Relaxed structures from a DFT study of interstitial Ge in SiGe (F-43m)

They can include metastable forms and reference structures, such as a clean host or a free molecule. Learned potentials proposed many of the starting structures, and made any amorphous part.

A periodic cell (Ge129Si128, charge +2), relaxed in HSE06:
257
Lattice="-11.1025 11.1025 11.1025 11.1025 -11.1025 11.1025 11.1025 11.1025 -11.1025" pbc="T T T"
Si 9.714 9.716 -9.711
Ge 8.326 8.328 -8.327
Si 9.712 6.94 -6.94
Ge 13.875 5.554 -5.554
Ge 5.554 8.331 -5.553
Ge 11.103 8.326 -5.556
Ge 8.326 11.103 -5.557
Si 4.167 4.163 -4.164
Si 15.255 4.174 -4.153
Si 6.935 6.934 -4.171
Si 12.489 6.941 -4.167
Si 9.714 9.715 -4.174
Si 6.938 12.491 -4.174
Ge 2.79 2.783 -2.76
Ge 13.875 2.773 -2.773
Ge 5.553 5.55 -2.777
Ge 11.108 5.537 -2.79
Ge 8.332 8.32 -2.792
Ge 5.543 11.108 -2.792
Si 4.17 1.385 -1.38
Si 9.712 1.387 -1.387
Si 15.26 1.391 -1.379
Si 1.386 4.163 -1.383
Si 6.935 4.156 -1.393
Si 12.489 4.16 -1.386
Si 4.153 6.929 -1.398
Si 9.706 6.914 -1.413
Si 6.912 9.689 -1.42
Si 4.137 12.482 -1.413
Ge 11.177 8.252 -0.075
Ge 8.326 11.103 -0.088
Ge 5.475 13.954 -0.075
Ge 2.777 0.002 0.004
Ge 8.326 0 0.001
Ge 13.875 -0.001 0.004
Ge 19.429 0 0.007
Ge 0.001 2.777 0.006
Ge 5.554 2.774 0.004
Ge 11.103 2.77 -0.001
Ge 16.657 2.772 0.003
Ge 2.773 5.55 0.003
Ge 8.332 5.535 -0.007
Ge 13.893 5.537 -0.006
Ge -0.003 8.331 0.004
Ge 5.54 8.316 -0.011
Ge 2.758 11.108 -0.007
Ge 2.76 16.669 -0.006
Ge -0.004 19.433 0.003
Si 9.789 9.64 1.313
Si 6.863 12.566 1.313
Si 4.164 -1.386 1.39
Si 9.714 -1.385 1.389
Si 15.266 -1.385 1.389
Si 1.387 1.386 1.389
Si 6.939 1.385 1.389
Si 12.489 1.387 1.39
Si 18.042 1.388 1.391
Si -1.39 4.163 1.389
Si 4.157 4.156 1.385
Si 9.714 4.153 1.388
Si 15.272 4.157 1.391
Si 1.379 6.934 1.385
Si 6.912 6.907 1.362
Si 12.516 6.914 1.397
Si 4.13 9.689 1.362
Si 1.377 12.491 1.388
Si -1.39 15.266 1.39
Si 4.137 15.292 1.397
Si 1.38 18.049 1.392
Ge 2.773 -2.771 2.775
Ge 8.326 -2.769 2.776
Ge 13.88 -2.771 2.778
Ge -0.001 0 2.776
Ge 5.551 0 2.776
Ge 11.102 0 2.776
Ge 16.654 0 2.776
Ge -2.776 2.776 2.776
Ge 2.773 2.772 2.778
Ge 8.326 2.77 2.776
Ge 13.88 2.772 2.775
Ge -0.005 5.549 2.778
Ge 5.543 5.535 2.782
Ge 11.11 5.535 2.771
Ge 8.326 8.239 2.776
Ge -2.776 8.328 2.776
Ge 2.758 8.32 2.782
Ge -0.007 11.103 2.776
Ge 5.462 11.103 2.776
Ge 8.326 11.104 2.775
Ge -2.776 13.878 2.776
Ge 2.758 13.886 2.771
Ge -0.005 16.657 2.775
Si 4.157 -4.155 4.167
Si 9.714 -4.152 4.164
Si 15.272 -4.156 4.161
Si 1.387 -1.385 4.163
Si 6.939 -1.385 4.163
Si 12.489 -1.386 4.162
Si 18.042 -1.387 4.161
Si -1.389 1.388 4.161
Si 4.164 1.387 4.162
Si 9.714 1.385 4.163
Si 15.266 1.386 4.163
Si -4.162 4.163 4.163
Si 1.38 4.157 4.161
Si 6.938 4.153 4.164
Si 12.496 4.156 4.167
Si -1.39 6.94 4.162
Si 4.137 6.914 4.155
Si 9.74 6.907 4.19
Si 6.864 9.64 4.239
Si -4.161 9.716 4.163
Si 1.377 9.715 4.164
Si -1.391 12.49 4.163
Si 4.13 12.517 4.19
Si -4.163 15.266 4.162
Si 1.379 15.272 4.167
Ge 5.554 -2.773 5.548
Ge 2.777 -0.001 5.548
Ge 13.875 0.002 5.548
Ge -0.004 2.772 5.549
Ge 11.098 2.773 5.548
Ge 16.652 2.777 5.546
Ge 13.88 5.55 5.549
Ge -2.778 5.554 5.548
Ge -5.549 8.331 5.548
Ge -0.003 13.875 5.548
Ge -2.775 16.652 5.548
Ge 8.332 -5.534 5.559
Ge 13.893 -5.536 5.558
Ge 11.103 -2.77 5.553
Ge 8.326 0 5.551
Ge 5.549 2.77 5.553
Ge 2.76 5.537 5.558
Ge 8.321 5.535 5.559
Ge -0.006 8.326 5.553
Ge 5.475 8.252 5.627
Ge 11.113 8.316 5.563
Ge -2.776 11.103 5.551
Ge 2.758 11.097 5.559
Ge 8.326 11.103 5.64
Ge -5.546 13.88 5.553
Ge 5.54 13.889 5.563
Si 6.935 -4.155 6.945
Si 12.489 -4.159 6.938
Si 4.17 -1.384 6.932
Si 9.712 -1.386 6.939
Si 15.26 -1.39 6.931
Si 1.393 1.391 6.931
Si 6.941 1.387 6.939
Si 12.483 1.385 6.932
Si -1.385 4.17 6.931
Si 4.164 4.16 6.938
Si 9.717 4.156 6.945
Si 15.267 4.163 6.936
Si -4.161 6.947 6.932
Si 1.383 6.941 6.938
Si 12.5 6.929 6.95
Si -6.931 9.712 6.945
Si -1.39 9.717 6.939
Si -4.163 12.489 6.939
Si 1.379 12.494 6.945
Si -1.392 15.259 6.932
Si 9.706 -6.913 6.965
Si 6.947 6.914 6.965
Si 4.137 9.723 6.965
Si 9.74 9.689 6.972
Si 6.912 12.517 6.972
Ge 8.332 -8.319 8.344
Ge 5.553 -5.549 8.329
Ge 11.108 -5.536 8.342
Ge 2.79 -2.782 8.312
Ge 8.328 -2.771 8.33
Ge 13.875 -2.772 8.325
Ge 0.007 -0.005 8.31
Ge 5.555 -0.001 8.325
Ge 11.098 0.002 8.325
Ge -2.782 2.784 8.31
Ge 2.777 2.773 8.325
Ge 8.325 2.772 8.33
Ge 13.862 2.783 8.312
Ge 5.544 5.537 8.342
Ge 11.099 5.55 8.329
Ge -5.558 5.567 8.312
Ge -0.003 5.554 8.325
Ge -8.325 8.33 8.329
Ge -2.778 8.331 8.325
Ge 2.76 8.321 8.342
Ge 8.321 8.32 8.344
Ge -5.548 11.104 8.33
Ge -0.005 11.101 8.33
Ge 5.543 11.097 8.344
Ge -2.775 13.874 8.325
Si 9.714 -9.714 9.726
Si 6.935 -6.933 9.723
Si 4.167 -4.162 9.716
Si 9.711 -4.156 9.722
Si 1.413 -1.379 9.689
Si 6.94 -1.385 9.716
Si 12.481 -1.39 9.709
Si -1.362 1.414 9.683
Si 4.171 1.391 9.709
Si 9.713 1.386 9.716
Si -4.155 4.19 9.689
Si 1.398 4.174 9.705
Si 6.942 4.157 9.722
Si 12.486 4.163 9.716
Si -6.938 6.943 9.716
Si -1.385 6.948 9.709
Si 4.164 6.941 9.719
Si 9.717 6.934 9.723
Si -9.709 9.712 9.723
Si -4.162 9.716 9.716
Si 1.38 9.718 9.722
Si 6.938 9.715 9.726
Ge 8.328 -5.548 11.107
Ge 5.556 -2.777 11.102
Ge 2.792 -0.005 11.095
Ge 8.326 0 11.103
Ge 0.011 2.787 11.092
Ge 5.553 2.772 11.107
Ge 11.096 2.777 11.102
Ge 8.325 5.549 11.107
Ge -2.782 5.569 11.095
Ge 2.777 5.554 11.106
Ge -5.553 8.333 11.102
Ge -0.004 8.33 11.107
Ge 5.549 8.326 11.108
Si 6.94 -4.162 12.493
Si 4.174 -1.388 12.491
Si 9.711 -1.387 12.491
Si 1.42 1.414 12.465
Si 6.941 1.388 12.491
Si -1.362 4.196 12.465
Si 4.171 4.17 12.488
Si 1.393 6.948 12.488
Si 6.941 6.94 12.492
Si -4.164 6.95 12.491
Ge 5.555 -5.553 13.877
Ge 2.792 -2.783 13.873
Ge 0.088 0 13.879
Ge 5.557 0 13.879
Ge 2.792 2.784 13.884
Ge -2.776 2.864 13.879
Ge -5.56 5.569 13.873
Ge 0.007 5.569 13.884
Ge 5.555 5.554 13.88
Si 4.171 -4.169 15.269
Si 1.42 -1.414 15.293
Si 4.174 1.388 15.267
Si -1.313 1.463 15.342
Si -4.19 4.196 15.293
Si 1.413 4.19 15.258
Ge 2.792 0.006 16.662
Ge 0.075 2.851 16.73
Si 1.413 1.38 18.068
Ge 0.007 0.006 19.447

A periodic cell (Ge129Si128), relaxed in HSE06:
257
Lattice="-11.1025 11.1025 11.1025 11.1025 -11.1025 11.1025 11.1025 11.1025 -11.1025" pbc="T T T"
Si 9.711 6.95 -6.935
Ge 8.354 11.099 -5.579
Ge 5.564 13.877 -5.565
Ge 13.873 5.563 -5.531
Ge 11.107 8.329 -5.547
Si 4.154 4.167 -4.156
Si 15.264 4.167 -4.159
Si 6.941 6.937 -4.166
Si 4.176 9.708 -4.178
Si 9.719 9.715 -4.165
Si 6.982 12.493 -4.207
Si 9.703 4.162 -4.148
Si 12.491 6.951 -4.149
Ge 2.769 2.777 -2.77
Ge 8.313 2.776 -2.762
Ge 13.88 2.776 -2.772
Ge 11.105 5.55 -2.773
Ge 5.55 5.553 -2.775
Ge 8.337 8.318 -2.779
Ge 5.623 11.085 -2.848
Ge 2.814 13.854 -2.801
Ge 5.551 16.65 -2.775
Si 4.24 12.436 -1.465
Si 4.143 1.389 -1.368
Si 9.711 1.389 -1.383
Si 15.267 1.387 -1.387
Si 1.385 4.167 -1.386
Si 6.932 4.167 -1.379
Si 12.491 4.163 -1.386
Si 4.164 6.942 -1.388
Si 9.719 6.935 -1.387
Si 15.264 6.938 -1.388
Si 6.953 9.708 -1.401
Si 1.447 15.285 -1.43
Ge 2.848 11.048 -0.072
Ge 2.765 -0.003 0.01
Ge 8.326 0.002 0.004
Ge 13.874 0.004 0
Ge 19.428 0.001 -0.002
Ge 0 2.778 0.001
Ge 5.545 2.777 0.006
Ge 11.101 2.777 0.001
Ge 16.654 2.776 0
Ge 2.775 5.554 0
Ge 8.328 5.551 0.002
Ge 13.877 5.551 0
Ge -0.001 8.326 0
Ge 5.559 8.327 -0.007
Ge 11.104 8.326 0
Ge 8.334 11.097 -0.007
Ge 5.577 13.854 -0.039
Ge 2.777 16.685 -0.002
Si 2.257 13.282 0.518
Si 4.205 15.284 1.328
Si 4.164 -1.387 1.391
Si 9.722 -1.38 1.388
Si 15.26 -1.382 1.387
Si 1.386 1.389 1.389
Si 6.937 1.39 1.39
Si 12.489 1.391 1.387
Si 18.043 1.389 1.386
Si -1.387 4.166 1.386
Si 4.161 4.167 1.39
Si 9.714 4.163 1.388
Si 15.262 4.16 1.387
Si 1.387 6.94 1.388
Si 6.943 6.94 1.385
Si 12.49 6.938 1.387
Si 4.175 9.705 1.392
Si 9.718 9.714 1.386
Si 6.954 12.492 1.38
Si -1.421 15.276 1.428
Si 1.387 18.064 1.388
Ge 0.491 13.266 2.284
Ge 2.783 -2.774 2.784
Ge 8.339 -2.763 2.777
Ge 0.007 -0.004 2.768
Ge 5.551 0.002 2.777
Ge 11.106 0.004 2.775
Ge 16.655 0.001 2.772
Ge -2.771 2.776 2.77
Ge 2.775 2.778 2.775
Ge 8.326 2.777 2.775
Ge 13.877 2.775 2.775
Ge 16.647 5.545 2.774
Ge -0.002 5.553 2.777
Ge 5.551 5.554 2.774
Ge 11.102 5.55 2.774
Ge 2.775 8.326 2.776
Ge 8.331 8.324 2.774
Ge 13.875 8.326 2.775
Ge 5.572 11.093 2.764
Ge -2.798 13.851 2.812
Ge 0 16.678 2.775
Ge -0.114 10.985 2.889
Ge 2.933 13.997 2.895
Si -1.372 1.388 4.147
Si 1.39 -1.388 4.165
Si 6.939 -1.387 4.164
Si 12.491 -1.389 4.16
Si 18.043 -1.387 4.158
Si 4.161 1.389 4.162
Si 9.713 1.388 4.162
Si 15.269 1.388 4.159
Si 1.39 4.166 4.162
Si 6.938 4.166 4.161
Si 12.489 4.162 4.161
Si -1.391 6.938 4.166
Si 4.164 6.939 4.164
Si 9.716 6.938 4.162
Si 15.258 6.933 4.161
Si 1.391 9.684 4.193
Si 6.946 9.709 4.165
Si 4.2 12.444 4.194
Si 1.347 15.276 4.195
Si 4.168 18.032 4.164
Si -1.486 12.42 4.261
Ge 5.549 -2.777 5.549
Ge 11.104 -2.778 5.547
Ge 16.657 -2.785 5.54
Ge 8.326 0.002 5.55
Ge 13.885 -0.006 5.544
Ge 0.005 2.776 5.546
Ge 5.547 2.779 5.547
Ge 11.1 2.776 5.547
Ge 8.325 5.551 5.55
Ge 13.874 5.55 5.547
Ge 11.101 8.339 5.538
Ge 8.328 -5.551 5.552
Ge 13.876 -5.552 5.55
Ge 2.777 0.001 5.552
Ge -2.777 5.55 5.552
Ge 2.773 5.554 5.552
Ge -0.01 8.313 5.573
Ge 5.552 8.327 5.551
Ge -2.865 11.074 5.64
Ge 2.763 11.095 5.568
Ge 8.328 11.104 5.552
Ge -5.566 13.878 5.565
Ge -0.037 13.851 5.573
Ge 5.561 13.886 5.56
Ge -2.776 16.65 5.551
Si 9.717 -6.937 6.94
Si 6.938 -4.163 6.938
Si 12.492 -4.162 6.935
Si 4.164 -1.388 6.938
Si 9.713 -1.393 6.931
Si 1.389 1.389 6.938
Si 6.933 1.39 6.933
Si 12.498 1.39 6.923
Si -1.38 4.165 6.933
Si 4.161 4.165 6.937
Si 9.719 4.169 6.936
Si 15.278 4.163 6.921
Si -4.167 6.936 6.942
Si 6.94 6.939 6.94
Si 12.489 6.956 6.919
Si 4.164 9.711 6.944
Si 9.714 9.715 6.939
Si 6.945 12.492 6.945
Si 1.385 6.931 6.952
Si -1.403 9.704 6.96
Si -4.215 12.494 6.99
Si 1.379 12.491 6.954
Ge 8.331 -8.323 8.331
Ge 5.553 -5.552 8.329
Ge 11.104 -5.548 8.326
Ge 2.776 -2.767 8.336
Ge 8.326 -2.776 8.326
Ge 13.884 -2.775 8.319
Ge 0.003 0.001 8.326
Ge 5.55 0.001 8.326
Ge 11.114 -0.01 8.306
Ge -2.762 2.774 8.314
Ge 2.775 2.776 8.326
Ge 8.318 2.783 8.317
Ge 0.001 5.545 8.334
Ge 5.549 5.551 8.324
Ge 11.115 5.567 8.302
Ge -2.782 8.315 8.342
Ge 2.774 8.325 8.331
Ge 8.329 8.325 8.328
Ge -0.008 11.097 8.335
Ge 5.552 11.104 8.327
Ge -5.584 11.099 8.359
Si 9.716 -9.714 9.716
Si 6.94 -6.937 9.717
Si 9.713 -4.163 9.714
Si 1.388 -1.382 9.72
Si 6.934 -1.392 9.713
Si 12.486 -1.397 9.703
Si 9.683 1.341 9.678
Si -1.384 1.388 9.711
Si 4.162 1.387 9.714
Si -4.145 4.163 9.703
Si 1.389 4.16 9.718
Si 6.934 4.167 9.717
Si -1.386 6.933 9.722
Si 4.163 6.938 9.716
Si 9.714 6.93 9.71
Si -6.933 6.955 9.708
Si -4.166 9.717 9.721
Si 1.387 9.713 9.718
Si 6.939 9.715 9.714
Si 12.486 9.715 9.714
Ge 10.982 2.894 10.945
Ge 8.326 -5.549 11.105
Ge 5.547 -2.778 11.103
Ge 2.775 0.004 11.106
Ge 8.31 -0.007 11.115
Ge 0 2.775 11.103
Ge 5.547 2.776 11.101
Ge -2.772 5.55 11.107
Ge 2.775 5.551 11.103
Ge 8.306 5.563 11.107
Ge -5.546 8.331 11.108
Ge 0.001 8.326 11.105
Ge 5.542 8.336 11.101
Ge 11.093 8.328 11.094
Si 6.926 -4.171 12.492
Si 4.16 -1.389 12.491
Si 9.685 -1.418 12.487
Si 1.388 1.391 12.491
Si 6.923 1.388 12.498
Si -1.386 4.162 12.492
Si 4.161 4.162 12.49
Si 1.388 6.938 12.491
Si -4.144 6.956 12.492
Si 6.924 6.951 12.489
Si 9.713 9.715 12.487
Ge 8.304 -2.789 13.887
Ge 0 0.004 13.874
Ge 5.542 -0.006 13.885
Ge -2.772 2.777 13.88
Ge 2.774 2.777 13.879
Ge 5.548 5.55 13.875
Ge -5.527 5.567 13.865
Ge 0.001 5.55 13.878
Ge 2.775 8.326 13.876
Ge 8.322 8.329 13.874
Si 6.945 -6.938 15.257
Si 1.387 -1.38 15.258
Si 6.918 -1.399 15.28
Si -1.387 1.388 15.267
Si 4.158 1.389 15.269
Si -4.161 4.169 15.261
Si 1.387 4.163 15.266
Si 6.923 4.162 15.277
Si -1.387 6.938 15.264
Si 4.162 6.935 15.261
Ge 5.536 -2.788 16.659
Ge 2.771 0.002 16.654
Ge 0 2.777 16.654
Si 4.157 -1.386 18.044
Si 1.385 1.39 18.043
Ge 2.77 -2.771 19.424
Ge -0.002 0.002 19.429

A periodic cell (Ge129Si128, charge +2), relaxed in DD-r2SCAN (7.7% exact exchange):
257
Lattice="-11.077 11.077 11.077 11.077 -11.077 11.077 11.077 11.077 -11.077" pbc="T T T"
Si 9.692 9.693 -9.689
Ge 8.308 8.309 -8.307
Si 9.69 6.924 -6.924
Si 6.923 9.693 -6.926
Ge 13.844 5.541 -5.541
Ge 5.542 8.311 -5.541
Ge 11.078 8.307 -5.543
Ge 8.308 11.077 -5.544
Si 4.157 4.153 -4.155
Si 6.92 6.917 -4.162
Si 12.46 6.925 -4.157
Si 9.692 9.693 -4.164
Si 6.923 12.462 -4.164
Si 4.155 15.23 -4.157
Si 15.22 4.165 -4.143
Ge 2.783 2.776 -2.755
Ge 13.844 2.767 -2.767
Ge 5.541 5.536 -2.771
Ge 11.083 5.525 -2.783
Ge 8.313 8.3 -2.786
Ge 5.53 11.083 -2.786
Si 4.16 1.382 -1.378
Si 9.69 1.384 -1.384
Si 15.225 1.388 -1.376
Si 6.92 4.146 -1.39
Si 1.383 4.153 -1.381
Si 12.46 4.151 -1.383
Si 4.143 6.913 -1.395
Si 9.684 6.899 -1.409
Si 6.896 9.666 -1.418
Si 4.129 12.454 -1.409
Si 1.381 15.23 -1.383
Ge 11.148 8.237 -0.071
Ge 8.308 11.077 -0.09
Ge 5.467 13.918 -0.071
Ge 2.771 0.002 0.004
Ge 8.308 0 0.001
Ge 13.844 -0.001 0.004
Ge 19.385 0 0.007
Ge 0.001 2.771 0.006
Ge 5.542 2.767 0.004
Ge 11.078 2.764 -0.001
Ge 16.619 2.766 0.003
Ge 2.767 5.536 0.003
Ge 8.313 5.522 -0.008
Ge 13.86 5.525 -0.006
Ge -0.003 8.311 0.004
Ge 5.527 8.297 -0.011
Ge 2.752 11.083 -0.008
Ge 2.755 16.63 -0.006
Ge -0.004 19.388 0.003
Si 9.763 9.622 1.314
Si 6.852 12.533 1.314
Si 4.154 -1.383 1.387
Si 9.692 -1.381 1.385
Si 15.231 -1.382 1.386
Si 1.384 1.383 1.386
Si 6.923 1.382 1.385
Si 12.461 1.384 1.387
Si 18 1.384 1.388
Si 4.148 4.146 1.382
Si 9.692 4.144 1.385
Si 15.237 4.148 1.388
Si -1.387 4.153 1.386
Si 1.376 6.917 1.382
Si 6.896 6.89 1.358
Si 12.486 6.899 1.393
Si 4.12 9.666 1.358
Si 1.374 12.462 1.385
Si -1.386 15.231 1.387
Si 4.129 15.256 1.393
Si 1.378 18.007 1.388
Ge 2.767 -2.765 2.768
Ge 8.308 -2.763 2.77
Ge 13.848 -2.765 2.771
Ge -0.001 0 2.77
Ge 5.539 0 2.77
Ge 11.076 0 2.77
Ge 16.616 0 2.77
Ge -2.769 2.769 2.77
Ge 2.767 2.766 2.771
Ge 8.308 2.763 2.77
Ge 13.849 2.765 2.768
Ge -0.004 5.536 2.771
Ge 5.53 5.522 2.775
Ge 11.085 5.522 2.764
Ge 8.308 8.218 2.77
Ge -2.77 8.309 2.769
Ge 2.752 8.3 2.775
Ge -0.007 11.077 2.769
Ge 5.448 11.077 2.77
Ge 8.307 11.077 2.77
Ge -2.77 13.846 2.77
Ge 2.752 13.855 2.764
Ge -0.004 16.618 2.768
Si 4.129 6.899 4.146
Si 4.148 -4.145 4.157
Si 9.692 -4.143 4.154
Si 15.237 -4.147 4.151
Si 1.384 -1.382 4.153
Si 6.923 -1.381 4.154
Si 12.461 -1.383 4.152
Si -1.385 1.384 4.151
Si 4.154 1.384 4.152
Si 9.692 1.382 4.154
Si 15.231 1.383 4.153
Si 1.378 4.148 4.151
Si 6.923 4.144 4.154
Si 12.468 4.146 4.157
Si -4.152 4.154 4.153
Si -1.386 6.924 4.152
Si 9.719 6.89 4.181
Si 6.852 9.622 4.225
Si -4.151 9.693 4.154
Si 1.374 9.693 4.154
Si -1.388 12.461 4.154
Si 4.12 12.488 4.181
Si -4.153 15.231 4.152
Si 1.376 15.237 4.157
Ge 8.313 -5.521 5.547
Ge 13.86 -5.524 5.545
Ge 5.542 -2.766 5.535
Ge 11.078 -2.764 5.54
Ge 2.771 -0.001 5.535
Ge 8.308 0 5.538
Ge 13.844 0.002 5.535
Ge -0.004 2.766 5.536
Ge 5.537 2.764 5.54
Ge 11.074 2.767 5.535
Ge 16.614 2.771 5.533
Ge -2.771 5.541 5.535
Ge 2.755 5.525 5.545
Ge 8.302 5.522 5.547
Ge 13.848 5.536 5.536
Ge -5.536 8.311 5.535
Ge -0.006 8.307 5.54
Ge 11.088 8.297 5.55
Ge -2.77 11.077 5.538
Ge 2.752 11.072 5.547
Ge -5.533 13.848 5.54
Ge -0.003 13.843 5.535
Ge 5.527 13.858 5.55
Ge -2.768 16.613 5.535
Ge 5.467 8.237 5.61
Ge 8.308 11.077 5.629
Si 9.684 -6.898 6.948
Si 6.92 -4.145 6.929
Si 12.46 -4.15 6.922
Si 4.16 -1.381 6.917
Si 9.69 -1.383 6.923
Si 15.225 -1.387 6.915
Si 1.39 1.388 6.915
Si 6.925 1.384 6.923
Si 12.455 1.382 6.917
Si 9.695 4.146 6.93
Si -1.382 4.16 6.915
Si 4.155 4.151 6.922
Si -4.151 6.93 6.917
Si 1.381 6.925 6.922
Si 6.931 6.899 6.948
Si 12.472 6.913 6.934
Si -6.915 9.69 6.929
Si -1.386 9.695 6.923
Si 4.129 9.701 6.948
Si -4.153 12.46 6.923
Si 1.376 12.465 6.929
Si -1.388 15.225 6.917
Si 9.719 9.666 6.957
Si 6.896 12.488 6.957
Ge 8.313 -8.299 8.325
Ge 5.541 -5.536 8.31
Ge 11.083 -5.524 8.322
Ge 2.783 -2.775 8.294
Ge 8.309 -2.765 8.31
Ge 13.844 -2.767 8.306
Ge 0.008 -0.005 8.291
Ge 5.542 -0.001 8.306
Ge 11.073 0.002 8.306
Ge -2.775 2.778 8.291
Ge 2.771 2.767 8.306
Ge 8.306 2.765 8.31
Ge 13.832 2.776 8.294
Ge -0.003 5.541 8.306
Ge 5.532 5.525 8.322
Ge 11.074 5.536 8.31
Ge -5.545 5.553 8.294
Ge -8.306 8.311 8.31
Ge -2.771 8.312 8.306
Ge 2.755 8.302 8.322
Ge 8.302 8.3 8.325
Ge -5.535 11.079 8.31
Ge -0.004 11.076 8.31
Ge 5.53 11.072 8.325
Ge -2.768 13.843 8.306
Si 9.692 -9.692 9.703
Si 6.92 -6.917 9.701
Si 4.157 -4.152 9.694
Si 9.689 -4.147 9.699
Si 1.409 -1.376 9.668
Si 6.924 -1.382 9.693
Si 12.453 -1.388 9.687
Si -1.358 1.412 9.659
Si 4.162 1.388 9.687
Si 9.691 1.383 9.693
Si 6.926 4.148 9.699
Si -4.146 4.179 9.668
Si 1.395 4.165 9.682
Si -6.922 6.927 9.694
Si -1.382 6.932 9.687
Si 4.155 6.925 9.696
Si 9.695 6.917 9.701
Si -9.687 9.689 9.701
Si -4.152 9.694 9.693
Si 1.378 9.696 9.699
Si 6.923 9.693 9.703
Ge 8.309 -5.536 11.081
Ge 5.544 -2.77 11.076
Ge 2.786 -0.005 11.069
Ge 8.307 0 11.078
Ge 0.011 2.781 11.066
Ge 5.541 2.766 11.081
Ge 11.071 2.771 11.076
Ge 2.771 5.541 11.08
Ge 8.306 5.536 11.081
Ge -2.775 5.556 11.069
Ge -5.54 8.314 11.076
Ge -0.004 8.311 11.081
Ge 5.537 8.307 11.083
Si 1.418 1.412 12.435
Si -1.358 4.188 12.435
Si 6.924 -4.153 12.464
Si 4.164 -1.384 12.462
Si 9.689 -1.384 12.462
Si 6.926 1.384 12.462
Si 4.162 4.16 12.459
Si -4.154 6.934 12.462
Si 1.39 6.932 12.459
Si 6.925 6.924 12.463
Ge 5.542 -5.541 13.845
Ge 2.786 -2.777 13.841
Ge 0.09 0 13.847
Ge 5.544 0 13.847
Ge -2.769 2.86 13.846
Ge 5.542 5.541 13.848
Ge -5.547 5.556 13.841
Ge 2.786 2.778 13.852
Ge 0.008 5.556 13.852
Si 4.162 -4.16 15.234
Si 4.164 1.385 15.231
Si 1.409 4.179 15.223
Si 1.418 -1.411 15.258
Si -1.314 1.455 15.302
Si -4.181 4.188 15.258
Ge 2.786 0.006 16.624
Ge 0.071 2.841 16.687
Si 1.409 1.377 18.025
Ge 0.008 0.006 19.402
